Relaxed structures from a DFT study of a stack of amorphous Al2O3 on β-Ga2O3(-201)

They can include metastable forms and reference structures, such as a clean host or a free molecule. Learned potentials proposed many of the starting structures, and made any amorphous part.

A periodic cell (Al48Ga60O162), relaxed in r2SCAN:
270
Lattice="10.5862 0 0 0.3246 10.5813 0 0 0 25.3893" pbc="T T T"
Al 0.461 9.934 0.028
Ga 5.97 8.68 0.124
Ga 3.678 6.657 0.218
Ga 9.878 2.255 0.347
Ga 7.828 0.143 0.419
Ga 1.689 4.235 0.444
O 3.378 4.855 0.825
O 5.448 6.94 0.786
O 7.604 9.075 1.037
O 0.984 2.671 1.088
O 0.398 5.515 1.075
O 4.764 9.95 1.105
O 9.592 0.467 1.179
O 3.881 1.909 1.241
O 6.206 4.018 1.163
O 8.388 6.133 1.165
O 6.652 1.431 1.267
O 2.61 7.691 1.286
O 10.489 8.49 1.311
O 1.849 10.427 1.316
O 8.813 3.385 1.411
Ga 6.457 5.882 2.023
Ga 4.341 3.759 2.089
Ga 2.079 1.599 2.232
Ga 1.041 7.184 2.248
Ga 8.692 8.022 2.186
Ga 3.215 9.273 2.168
Ga 5.071 0.789 2.42
Ga 7.272 2.895 2.484
Ga 9.383 4.944 2.48
Ga 10.844 10.11 2.63
O 4.941 5.306 3.131
O 2.766 3.207 3.166
O 7.122 7.357 3.158
O 3.319 0.382 3.3
O 5.506 2.523 3.337
O 9.896 6.713 3.262
O 7.668 4.635 3.361
O 2.075 6.027 3.429
O 4.29 8.184 3.419
O 1.491 8.83 3.41
O 0.631 1.074 3.49
O 9.261 9.444 3.457
O 6.458 10.252 3.512
O 8.329 1.761 3.6
O 10.525 3.926 3.571
Ga 3.787 6.493 3.96
Ga 5.989 8.531 4.018
Ga 1.663 4.355 4.074
Ga 7.797 0.098 4.159
Ga 10.012 2.261 4.153
Ga 9.756 6.884 5.134
Ga 3.195 0.523 5.158
Ga 5.38 2.649 5.196
Ga 7.562 4.77 5.21
Ga 1.384 8.956 5.251
O 4.898 0.959 5.718
O 9.268 5.208 5.728
O 0.853 7.278 5.742
O 7.078 3.082 5.752
O 3.071 9.433 5.752
O 4.226 3.844 5.941
O 1.496 4.488 5.938
O 6.411 5.965 5.945
O 3.669 6.606 5.867
O 8.61 8.058 5.949
O 5.865 8.71 5.901
O 7.69 0.26 5.999
O 2.064 1.718 5.965
O 9.874 2.391 6
O 10.795 10.169 5.982
Ga 4.856 5.383 6.946
Ga 4.103 8.352 6.942
Ga 0.507 1.136 6.989
Ga 8.109 2.028 7.015
Ga 2.683 3.254 6.978
Ga 10.293 4.144 6.988
Ga 1.903 6.234 6.958
Ga 7.056 7.49 6.962
Ga 9.236 9.59 6.99
Ga 6.258 10.484 6.975
O 9.32 0.778 8.006
O 6.55 1.445 8.007
O 0.922 2.902 7.996
O 8.735 3.573 8.015
O 3.11 5.024 7.988
O 0.354 5.66 8.006
O 5.282 7.125 7.977
O 2.532 7.78 7.957
O 7.463 9.23 7.992
O 4.72 9.891 7.981
O 1.547 0.065 8.217
O 3.728 2.191 8.207
O 5.897 4.321 8.21
O 8.089 6.424 8.214
O 10.275 8.524 8.219
Ga 3.244 0.506 8.763
Ga 5.408 2.647 8.791
Ga 7.58 4.762 8.805
Ga 9.783 6.849 8.794
Ga 1.387 8.961 8.774
Ga 5.174 7.257 9.844
Ga 9.198 0.914 9.863
Ga 0.791 3.048 9.855
Ga 2.983 5.156 9.857
Ga 7.35 9.367 9.855
O 0.31 1.36 10.407
O 2.494 3.472 10.403
O 4.675 5.59 10.433
O 6.865 7.687 10.421
O 9.042 9.811 10.414
O 3.123 0.642 10.623
O 8.039 2.118 10.627
O 10.216 4.245 10.625
O 4.006 8.446 10.61
O 1.258 9.095 10.632
O 6.187 10.578 10.604
O 5.297 2.777 10.653
O 7.473 4.897 10.671
O 1.827 6.345 10.655
O 9.669 6.994 10.659
Ga 1.356 0.284 11.627
Ga 6.483 1.532 11.643
Ga 4.644 9.988 11.621
Ga 3.534 2.415 11.66
Ga 8.668 3.661 11.655
Ga 5.7 4.534 11.707
Ga 0.261 5.77 11.681
Ga 7.892 6.636 11.709
Ga 2.457 7.877 11.658
Ga 10.086 8.74 11.663
O 1.988 1.813 12.638
O 10.708 10.29 12.629
O 4.734 1.175 12.709
O 6.931 3.301 12.733
O 4.13 3.961 12.665
O 6.325 6.071 12.705
O 8.529 8.178 12.665
O 2.877 9.614 12.664
O 7.521 0.452 12.833
O 9.715 2.586 12.831
O 1.3 4.684 12.848
O 9.12 5.419 12.769
O 0.687 7.539 12.78
O 5.683 8.917 12.828
O 3.463 6.851 12.943
Ga 9.219 0.906 13.348
Ga 0.824 3.007 13.39
Ga 7.367 9.357 13.413
Ga 2.968 5.156 13.455
Ga 5.16 7.277 13.463
Al 2.792 9.738 14.434
Al 4.668 1.214 14.514
Al 6.886 3.384 14.531
Al 9.139 5.498 14.593
Al 0.563 7.646 14.595
O 4.451 10.156 14.937
O 6.296 1.763 14.995
O 1.296 0.253 15.142
O 8.545 3.877 15.072
O 0.189 5.977 15.111
O 9.085 0.988 15.184
O 0.74 2.925 15.22
O 5.666 4.534 15.206
O 2.166 8.24 15.155
O 2.882 5.054 15.264
O 8.013 6.682 15.312
O 5.334 7.378 15.309
O 7.264 9.496 15.253
O 3.526 2.313 15.351
O 9.988 8.76 15.394
Al 6.433 6.074 15.918
Al 1.857 1.722 16.009
Al 7.306 0.679 16.112
Al 4.064 3.901 16.095
Al 9.641 2.737 16.211
Al 5.562 9.058 16.162
Al 10.501 10.36 16.171
Al 1.358 5.159 16.442
Al 8.46 8.298 16.424
Al 2.341 8.314 16.961
O 5.644 0.133 17.058
O 0.108 1.38 17.123
O 7.971 2.26 17.064
O 10.476 4.18 17.184
O 8.723 10.205 17.233
O 1.505 6.786 17.342
O 6.748 8.083 17.335
O 3.949 9.052 17.256
O 2.646 4.171 17.427
O 6.929 5.249 17.392
O 2.606 1.04 17.546
O 1.04 9.461 17.45
O 5.092 3.514 17.662
O 9.31 7.192 17.701
Al 4.093 0.144 17.916
Al 6.972 3.404 18.088
Al 1.077 0.431 18.286
Al 8.209 5.942 18.361
Al 3.807 4.111 18.721
Al 0.327 7.42 18.688
Al 7.792 0.537 18.816
Al 10.215 4.102 18.917
O 8.462 4.253 18.985
Al 6.624 8.269 19.11
O 6.621 1.912 19.167
O 10.703 5.744 19.555
O 2.101 7.903 19.625
O 4.366 0.439 19.667
O 4.172 5.557 19.66
O 7.48 6.804 19.72
O 4.921 8.336 19.712
O 7.541 9.632 19.705
O 9.14 0.687 19.889
O 0.462 2.87 19.859
O 10.297 8.582 19.922
O 1.165 0.17 19.956
O 3.485 2.935 20.001
Al 3.606 7.171 20.113
Al 5.213 2.061 20.281
Al 1.938 3.064 20.822
Al 1.228 9.101 20.85
Al 4.41 9.708 20.797
Al 10.524 1.272 20.902
Al 9.052 9.603 20.865
O 5.813 3.714 20.973
Al 5.028 5.293 21.34
Al 0.326 5.817 21.305
Al 7.985 6.493 21.393
O 1.663 4.654 21.672
O 9.239 5.235 21.838
O 4.085 6.857 21.801
O 2.911 9.423 21.771
O 8.641 8.03 21.926
O 10.597 10.237 21.921
O 5.392 1.47 21.98
O 1.571 1.819 21.958
O 0.902 7.32 22.003
O 6.406 6.235 22.076
O 5.541 9.312 22.087
O 9.494 2.207 22.239
O 8.14 10.548 22.319
Al 6.156 0.064 22.749
Al 5.606 3.131 22.766
O 4.289 4.405 22.77
Al 5.481 7.637 22.827
Al 8.89 3.734 22.899
Al 9.259 0.642 23.215
Al 2.647 4.754 23.174
O 7.192 3.7 23.495
Al 3.101 9.405 23.56
Al 1.737 1.714 23.681
Al 0.976 7.365 23.736
Al 8.623 8.285 23.676
O 6.915 7.957 23.995
O 3.054 0.526 24.106
O 2.06 3.401 24.156
O 2.19 6.127 24.219
O 9.863 7.036 24.243
O 4.265 8.151 24.191
O 1.523 8.947 24.265
O 0.236 1.023 24.361
O 5.271 2.414 24.413
O 9.753 4.141 24.412
O 9.41 9.723 24.405
O 6.198 10.493 24.506
O 8.258 1.668 24.681
Al 4.489 0.967 25.149
Al 6.82 2.878 25.151
Al 9.582 5.652 25.3

A periodic cell (Al48Ga60O162), relaxed in HSE06:
270
Lattice="10.5862 0 0 0.3246 10.5813 0 0 0 25.3893" pbc="T T T"
Al 0.46 9.939 0.026
Ga 5.967 8.688 0.113
Ga 3.67 6.662 0.216
Ga 7.832 0.149 0.421
Ga 9.872 2.257 0.351
Ga 1.683 4.239 0.437
O 3.37 4.859 0.816
O 5.443 6.947 0.77
O 7.604 9.081 1.024
O 0.983 2.672 1.075
O 0.395 5.519 1.068
O 4.761 9.956 1.104
O 9.592 0.47 1.173
O 3.881 1.911 1.239
O 6.204 4.018 1.159
O 8.389 6.136 1.167
O 6.649 1.436 1.262
O 2.609 7.694 1.292
O 10.486 8.495 1.316
O 1.844 10.429 1.319
O 8.814 3.387 1.417
Ga 6.448 5.892 2.011
Ga 4.335 3.765 2.081
Ga 2.071 1.605 2.23
Ga 1.036 7.193 2.25
Ga 8.686 8.031 2.182
Ga 3.213 9.28 2.163
Ga 5.065 0.796 2.415
Ga 7.267 2.903 2.479
Ga 9.375 4.95 2.479
Ga 10.841 10.112 2.626
O 4.931 5.318 3.113
O 7.111 7.369 3.141
O 2.756 3.218 3.153
O 3.313 0.39 3.299
O 5.502 2.528 3.334
O 9.891 6.719 3.263
O 7.664 4.639 3.362
O 2.071 6.033 3.43
O 4.286 8.189 3.418
O 1.481 8.836 3.413
O 9.249 9.458 3.444
O 0.617 1.084 3.478
O 6.452 10.258 3.509
O 8.321 1.769 3.601
O 10.519 3.932 3.57
Ga 3.782 6.499 3.956
Ga 5.984 8.539 4.012
Ga 10.004 2.269 4.15
Ga 1.656 4.361 4.069
Ga 7.789 0.107 4.157
Ga 9.76 6.879 5.136
Ga 3.199 0.518 5.158
Ga 5.383 2.645 5.195
Ga 7.565 4.765 5.211
Ga 1.385 8.953 5.253
O 4.899 0.957 5.713
O 7.078 3.08 5.749
O 9.27 5.204 5.725
O 0.856 7.276 5.739
O 3.072 9.429 5.747
O 1.502 4.483 5.934
O 3.675 6.601 5.864
O 5.87 8.704 5.896
O 7.691 0.255 5.997
O 2.07 1.708 5.975
O 9.877 2.387 5.999
O 4.234 3.835 5.953
O 6.419 5.955 5.958
O 8.618 8.05 5.958
O 10.801 10.161 5.994
Ga 4.857 5.381 6.947
Ga 4.104 8.35 6.941
Ga 0.508 1.134 6.99
Ga 8.109 2.027 7.016
Ga 2.684 3.251 6.977
Ga 10.293 4.142 6.989
Ga 1.904 6.231 6.958
Ga 7.058 7.489 6.961
Ga 9.237 9.588 6.991
Ga 6.259 10.483 6.975
O 2.527 7.784 7.948
O 9.317 0.78 8.007
O 6.545 1.449 7.999
O 0.92 2.904 7.997
O 8.73 3.577 8.007
O 3.108 5.026 7.99
O 0.348 5.664 7.997
O 5.279 7.127 7.978
O 7.46 9.231 7.993
O 4.715 9.896 7.97
O 1.547 0.063 8.222
O 3.727 2.19 8.213
O 5.897 4.32 8.217
O 8.089 6.424 8.22
O 10.275 8.522 8.224
Ga 3.243 0.506 8.764
Ga 5.407 2.647 8.792
Ga 7.579 4.763 8.806
Ga 9.782 6.849 8.794
Ga 1.386 8.961 8.774
Ga 5.179 7.249 9.847
Ga 9.203 0.907 9.865
Ga 0.797 3.04 9.858
Ga 2.989 5.148 9.861
Ga 7.356 9.359 9.857
O 0.314 1.354 10.404
O 2.498 3.466 10.402
O 4.68 5.583 10.431
O 6.869 7.681 10.42
O 9.046 9.804 10.413
O 3.131 0.631 10.625
O 8.047 2.105 10.64
O 10.225 4.232 10.638
O 4.016 8.432 10.626
O 1.266 9.085 10.634
O 6.196 10.565 10.618
O 5.303 2.767 10.656
O 7.481 4.888 10.673
O 1.838 6.333 10.672
O 9.677 6.985 10.661
Ga 1.359 0.277 11.628
Ga 6.487 1.524 11.648
Ga 4.648 9.98 11.626
Ga 3.538 2.409 11.664
Ga 8.672 3.653 11.658
Ga 5.704 4.528 11.711
Ga 0.264 5.762 11.686
Ga 7.896 6.63 11.712
Ga 2.462 7.87 11.665
Ga 10.09 8.733 11.666
O 1.986 1.812 12.629
O 10.706 10.291 12.619
O 4.735 1.173 12.716
O 6.933 3.299 12.738
O 4.128 3.961 12.657
O 6.324 6.071 12.698
O 8.526 8.179 12.657
O 2.879 9.61 12.668
O 7.523 0.447 12.842
O 9.716 2.58 12.836
O 9.123 5.418 12.773
O 0.686 7.539 12.787
O 5.685 8.913 12.838
O 1.301 4.678 12.858
O 3.467 6.845 12.955
Ga 9.221 0.902 13.35
Ga 0.824 3 13.391
Ga 7.369 9.354 13.416
Ga 2.969 5.15 13.457
Ga 5.165 7.273 13.466
Al 2.796 9.732 14.437
Al 4.672 1.209 14.521
Al 6.892 3.379 14.537
Al 9.146 5.495 14.597
Al 0.563 7.645 14.602
O 4.451 10.152 14.939
O 6.299 1.759 14.999
O 1.299 0.243 15.144
O 8.55 3.876 15.073
O 0.194 5.977 15.116
O 9.089 0.98 15.186
O 0.74 2.905 15.217
O 5.673 4.528 15.213
O 2.163 8.239 15.16
O 2.882 5.04 15.264
O 8.022 6.675 15.317
O 5.349 7.373 15.31
O 7.27 9.491 15.257
O 3.53 2.306 15.363
O 9.988 8.757 15.403
Al 6.443 6.069 15.917
Al 1.858 1.709 16.008
Al 7.311 0.676 16.114
Al 4.064 3.896 16.107
Al 9.648 2.732 16.21
Al 5.569 9.054 16.165
Al 10.502 10.357 16.174
Al 1.37 5.162 16.449
Al 8.461 8.297 16.429
Al 2.338 8.318 16.964
O 5.642 0.126 17.057
O 0.111 1.373 17.122
O 7.975 2.262 17.059
O 10.494 4.172 17.183
O 8.72 10.209 17.238
O 1.505 6.79 17.346
O 6.754 8.083 17.339
O 3.95 9.047 17.254
O 2.664 4.19 17.434
O 6.929 5.252 17.393
O 2.604 1.03 17.545
O 1.039 9.462 17.453
O 5.098 3.521 17.671
O 9.31 7.195 17.707
Al 4.093 0.136 17.911
Al 6.977 3.405 18.081
Al 1.077 0.428 18.284
Al 8.206 5.948 18.36
Al 3.818 4.12 18.732
Al 0.327 7.42 18.691
Al 7.79 0.536 18.819
Al 10.217 4.107 18.913
O 8.466 4.259 18.971
Al 6.628 8.271 19.112
O 6.624 1.916 19.163
O 10.699 5.747 19.557
O 2.106 7.908 19.626
O 4.365 0.442 19.661
O 4.172 5.564 19.671
O 7.478 6.805 19.721
O 4.923 8.342 19.711
O 7.545 9.631 19.706
O 9.134 0.685 19.896
O 0.455 2.876 19.861
O 10.304 8.585 19.922
O 1.158 0.178 19.954
O 3.481 2.94 20.002
Al 3.609 7.179 20.12
Al 5.214 2.066 20.276
Al 1.931 3.067 20.819
Al 1.23 9.108 20.841
Al 4.411 9.713 20.792
Al 10.519 1.275 20.904
Al 9.057 9.604 20.865
O 5.803 3.717 20.974
Al 5.025 5.298 21.345
Al 0.319 5.817 21.305
Al 7.983 6.494 21.395
O 1.659 4.657 21.669
O 9.233 5.233 21.837
O 4.09 6.864 21.802
O 2.912 9.427 21.763
O 8.645 8.028 21.92
O 10.596 10.239 21.919
O 5.402 1.472 21.972
O 1.562 1.826 21.956
O 0.9 7.314 22.003
O 6.404 6.24 22.076
O 5.537 9.32 22.082
O 9.487 2.207 22.243
O 8.142 10.535 22.331
Al 6.156 0.066 22.749
Al 5.601 3.131 22.762
O 4.282 4.407 22.768
Al 5.48 7.647 22.821
Al 8.882 3.732 22.904
Al 9.26 0.642 23.216
Al 2.641 4.759 23.168
O 7.184 3.692 23.494
Al 3.101 9.41 23.553
Al 1.728 1.72 23.677
Al 0.973 7.37 23.733
Al 8.623 8.3 23.665
O 6.914 7.972 23.983
O 3.046 0.532 24.101
O 2.048 3.41 24.148
O 2.191 6.133 24.213
O 9.859 7.045 24.241
O 4.264 8.16 24.184
O 1.525 8.949 24.262
O 0.233 1.026 24.36
O 5.265 2.413 24.407
O 9.737 4.152 24.413
O 9.415 9.727 24.404
O 6.186 10.497 24.501
O 8.256 1.67 24.684
Al 4.482 0.969 25.145
Al 6.812 2.872 25.148
Al 9.579 5.662 25.299
